Relaxed structures: Fm-3m CdF2(111) on F-43m GaP(111)B

4 cells of CdF2(111) on 4 of GaP(111)B, with [1-10] along [10-1]; the film is strained by +1.0% and +1.0% in the plane and −1.1% along its normal. The learned potential PET-MAD placed the film on the substrate, for up to three pairs of terminations. DFT then relaxed up to 6 Å on each side of the interface, with the rest of the substrate held and the rest of the film rigid, and the same atoms of each slab alone.

The interface (24 Cd, 48 F, 32 Ga and 32 P atoms), relaxed in r2SCAN+rVV10:
136
Lattice="7.6854 0 0 -3.8427 6.6558 0 0 0 56" pbc="T T F"
Ga 1.921 1.27 7.055
Ga 0.139 4.359 7.052
Ga 3.709 4.362 7.053
P -0.211 2.099 7.155
P 4.053 2.099 7.154
P -1.918 5.549 7.223
P 1.922 5.79 7.156
Ga -0.006 2.216 9.546
Ga 3.852 2.216 9.546
Ga 1.924 5.557 9.548
Ga -1.919 5.549 9.634
P 3.851 0.005 10.373
P 7.681 0.006 10.372
P 1.923 3.329 10.361
P 5.765 3.322 10.372
Ga 0 0 12.716
Ga 3.843 0 12.716
Ga -1.921 3.328 12.716
Ga 1.921 3.328 12.716
P 1.921 1.109 13.5
P 5.764 1.109 13.5
P 0 4.437 13.5
P 3.843 4.437 13.5
Ga 1.921 1.109 15.853
Ga 5.764 1.109 15.853
Ga 0 4.437 15.853
Ga 3.843 4.437 15.853
P 0 2.219 16.638
P 3.843 2.219 16.638
P -1.921 5.546 16.638
P 1.921 5.546 16.638
Ga 0 2.219 18.991
Ga 3.843 2.219 18.991
Ga -1.921 5.546 18.991
Ga 1.921 5.546 18.991
P 0 0 19.775
P 3.843 0 19.775
P -1.921 3.328 19.775
P 1.921 3.328 19.775
Ga 0 0 22.129
Ga 3.843 0 22.129
Ga -1.921 3.328 22.129
Ga 1.921 3.328 22.129
P 1.921 1.109 22.913
P 5.764 1.109 22.913
P 0 4.437 22.913
P 3.843 4.437 22.913
Ga 1.979 1.08 25.264
Ga 5.703 1.081 25.265
Ga 3.84 4.443 25.326
Ga -0.002 4.509 25.266
P -0.002 2.222 25.764
P 3.84 2.216 26.154
P -1.917 5.557 26.156
P 1.912 5.558 26.157
Ga -0.002 2.222 28.002
Ga 3.838 2.185 28.575
Ga -1.89 5.581 28.578
Ga 1.882 5.58 28.578
P -0.004 0.117 29.226
P -1.832 3.285 29.206
P 1.824 3.286 29.21
P 3.838 0.012 29.489
Ga -0.007 2.252 30.568
F 1.388 1.445 31.797
F 6.282 1.445 31.796
F -0.007 3.872 31.783
Cd 3.835 0.035 32.053
F 3.836 4.465 32.167
Cd 1.981 3.403 32.804
Cd 5.69 3.402 32.805
Cd 3.835 6.603 32.793
F 3.836 1.996 33.276
F -1.707 5.708 33.277
F 1.692 5.709 33.277
F -0.01 2.275 33.768
F 2.07 3.46 35.018
F 5.599 3.46 35.019
F 3.835 6.53 35.008
F 3.834 0.045 35.253
Cd 3.834 2.23 35.816
Cd -1.903 5.608 35.814
Cd 1.886 5.608 35.814
Cd -0.008 2.264 35.891
F 1.863 1.183 36.568
F 5.806 1.183 36.568
F -0.008 4.426 36.567
F 3.833 4.489 36.635
F -0.008 2.265 38.131
F 3.835 2.265 38.131
F -1.93 5.593 38.131
F 1.913 5.593 38.131
Cd 1.913 1.156 38.891
Cd 5.756 1.156 38.891
Cd -0.008 4.484 38.891
Cd 3.834 4.484 38.891
F -0.008 0.046 39.652
F 3.834 0.046 39.652
F -1.93 3.374 39.652
F 1.913 3.374 39.652
F 1.913 1.156 41.201
F 5.756 1.156 41.201
F -0.008 4.484 41.201
F 3.834 4.484 41.201
Cd -0.008 0.047 41.961
Cd 3.834 0.047 41.961
Cd -1.93 3.374 41.961
Cd 1.913 3.374 41.961
F -0.008 2.265 42.722
F 3.834 2.265 42.722
F -1.93 5.593 42.722
F 1.913 5.593 42.722
F -0.008 0.046 44.255
F 3.835 0.046 44.255
F -1.929 3.374 44.255
F 1.914 3.374 44.255
Cd -0.007 2.265 45.022
Cd 3.836 2.265 45.022
Cd -1.928 5.593 45.022
Cd 1.915 5.593 45.022
F 1.916 1.157 45.766
F 5.758 1.157 45.766
F -0.006 4.485 45.766
F 3.837 4.485 45.766
F -0.008 2.267 47.31
F 3.835 2.267 47.31
F -1.929 5.595 47.31
F 1.914 5.595 47.31
Cd 1.916 1.158 48.085
Cd 5.758 1.158 48.085
Cd -0.006 4.486 48.085
Cd 3.837 4.486 48.085
F -0.008 0.051 48.839
F 3.835 0.051 48.839
F -1.929 3.378 48.839
F 1.914 3.378 48.839

The strained slab of Fm-3m CdF2(111) alone (24 Cd and 48 F atoms), relaxed in r2SCAN+rVV10:
72
Lattice="7.6854 0 0 -3.8427 6.6558 0 0 0 30.24" pbc="T T F"
F 1.914 1.17 6.725
F 5.757 1.17 6.722
F -0.009 4.498 6.724
F 3.835 4.498 6.723
Cd -0.007 0.06 7.479
Cd 3.836 0.06 7.478
Cd -1.929 3.388 7.479
Cd 1.914 3.388 7.477
F -0.007 2.279 8.231
F 3.834 2.279 8.231
F -1.928 5.607 8.231
F 1.914 5.606 8.231
F -0.007 0.06 9.778
F 3.834 0.06 9.778
F -1.929 3.387 9.778
F 1.914 3.389 9.777
Cd -0.007 2.279 10.532
Cd 3.834 2.278 10.532
Cd -1.929 5.605 10.532
Cd 1.913 5.607 10.532
F 1.913 1.168 11.285
F 5.756 1.17 11.286
F -0.008 4.497 11.285
F 3.834 4.497 11.285
F -0.009 2.278 12.826
F 3.834 2.278 12.826
F -1.93 5.606 12.826
F 1.913 5.606 12.826
Cd 1.913 1.169 13.586
Cd 5.755 1.169 13.586
Cd -0.009 4.497 13.586
Cd 3.834 4.497 13.586
F -0.009 0.059 14.347
F 3.834 0.059 14.347
F -1.93 3.387 14.347
F 1.913 3.387 14.347
F 1.913 1.169 15.896
F 5.755 1.169 15.896
F -0.009 4.497 15.896
F 3.834 4.497 15.896
Cd -0.009 0.059 16.656
Cd 3.834 0.059 16.656
Cd -1.93 3.387 16.656
Cd 1.912 3.387 16.656
F -0.009 2.278 17.417
F 3.834 2.278 17.417
F -1.93 5.606 17.417
F 1.913 5.606 17.417
F -0.008 0.059 18.951
F 3.835 0.059 18.951
F -1.929 3.387 18.951
F 1.913 3.387 18.951
Cd -0.007 2.278 19.717
Cd 3.836 2.278 19.717
Cd -1.928 5.606 19.717
Cd 1.914 5.606 19.717
F 1.915 1.17 20.461
F 5.758 1.17 20.461
F -0.006 4.498 20.461
F 3.837 4.498 20.461
F -0.008 2.28 22.005
F 3.834 2.28 22.005
F -1.93 5.607 22.005
F 1.913 5.607 22.005
Cd 1.915 1.171 22.78
Cd 5.758 1.171 22.78
Cd -0.006 4.499 22.78
Cd 3.837 4.499 22.78
F -0.008 0.064 23.534
F 3.834 0.064 23.534
F -1.93 3.391 23.534
F 1.913 3.391 23.534

The interface (24 Cd, 48 F, 32 Ga and 32 P atoms), relaxed in r2SCAN+rVV10:
136
Lattice="7.6854 0 0 -3.8427 6.6558 0 0 0 57.6" pbc="T T F"
P 3.844 4.443 7.082
Ga 3.846 2.469 8.597
Ga -2.137 5.426 8.603
Ga 2.137 5.429 8.602
P 3.84 0.002 9.068
Ga 0.003 2.227 9.397
P 1.94 3.34 9.691
P 5.75 3.339 9.694
P 3.843 6.647 9.691
Ga 3.841 0.005 11.616
Ga -0.001 0.017 12.027
Ga -1.903 3.321 12.029
Ga 1.908 3.322 12.028
P 1.972 1.081 12.687
P 5.71 1.078 12.686
P 3.844 4.438 12.732
P 0.001 4.501 12.686
Ga 1.921 1.109 15.052
Ga 5.764 1.109 15.052
Ga 0 4.437 15.052
Ga 3.843 4.437 15.052
P 0 2.219 15.837
P 3.843 2.219 15.837
P -1.921 5.546 15.837
P 1.921 5.546 15.837
Ga 0 2.219 18.19
Ga 3.843 2.219 18.19
Ga -1.921 5.546 18.19
Ga 1.921 5.546 18.19
P 0 0 18.974
P 3.843 0 18.974
P -1.921 3.328 18.974
P 1.921 3.328 18.974
Ga 0 0 21.327
Ga 3.843 0 21.327
Ga -1.921 3.328 21.327
Ga 1.921 3.328 21.327
P 1.921 1.109 22.112
P 5.764 1.109 22.112
P 0 4.437 22.112
P 3.843 4.437 22.112
Ga 1.921 1.109 24.465
Ga 5.764 1.109 24.465
Ga 0 4.437 24.465
Ga 3.843 4.437 24.465
P 0 2.219 25.249
P 3.843 2.219 25.249
P -1.921 5.546 25.249
P 1.921 5.546 25.249
Ga -0.001 2.204 27.6
Ga 3.842 2.218 27.629
Ga -1.935 5.552 27.6
Ga 1.932 5.552 27.6
P 3.841 6.654 28.341
P -1.889 3.346 28.408
P 1.887 3.346 28.407
P -0.001 6.617 28.406
Ga 3.84 0.43 30.72
Ga 2.292 3.11 30.721
Ga 5.387 3.11 30.721
Ga 3.84 6.653 30.667
P 1.846 1.065 31.647
P 5.833 1.065 31.647
P 3.839 4.518 31.648
F -0.005 2.36 33.632
F -1.797 5.466 33.628
F 1.785 5.466 33.627
F 3.837 2.212 33.698
Cd 1.927 1.109 34.417
Cd 5.747 1.109 34.417
Cd 3.837 4.417 34.417
Cd -0.006 4.43 34.527
F 3.837 6.648 35.075
F 3.837 0.015 35.238
F 1.934 3.31 35.237
F 5.739 3.311 35.237
F 1.883 1.084 36.719
F 5.79 1.084 36.72
F 3.837 4.466 36.721
F -0.006 4.43 36.793
Cd 1.919 3.318 37.504
Cd 5.754 3.318 37.504
Cd 3.836 6.649 37.478
Cd -0.006 6.654 37.504
F 3.837 2.211 38.234
F -0.006 2.205 38.255
F -1.933 5.542 38.254
F 1.92 5.542 38.254
F 1.915 3.32 39.79
F 5.758 3.32 39.79
F -0.006 6.648 39.79
F 3.836 6.648 39.79
Cd -0.007 2.211 40.55
Cd 3.836 2.211 40.55
Cd -1.928 5.539 40.55
Cd 1.915 5.539 40.55
F 1.915 1.102 41.311
F 5.758 1.102 41.311
F -0.007 4.43 41.311
F 3.836 4.43 41.311
F -0.006 2.211 42.86
F 3.836 2.211 42.86
F -1.928 5.539 42.86
F 1.915 5.539 42.86
Cd 1.915 1.102 43.62
Cd 5.758 1.102 43.62
Cd -0.007 4.43 43.62
Cd 3.836 4.43 43.62
F 1.915 3.32 44.381
F 5.758 3.32 44.381
F -0.007 6.648 44.381
F 3.836 6.648 44.381
F 1.916 1.101 45.914
F 5.758 1.101 45.914
F -0.006 4.429 45.914
F 3.837 4.429 45.914
Cd 1.917 3.321 46.681
Cd 5.759 3.321 46.681
Cd -0.005 6.649 46.681
Cd 3.838 6.649 46.681
F -0.004 2.212 47.425
F 3.839 2.212 47.425
F -1.925 5.54 47.425
F 1.917 5.54 47.425
F 1.915 3.322 48.968
F 5.758 3.322 48.968
F -0.006 6.65 48.968
F 3.837 6.65 48.968
Cd -0.004 2.214 49.744
Cd 3.839 2.214 49.744
Cd -1.925 5.542 49.744
Cd 1.917 5.542 49.744
F 1.915 1.106 50.498
F 5.758 1.106 50.498
F -0.006 4.434 50.498
F 3.837 4.434 50.498
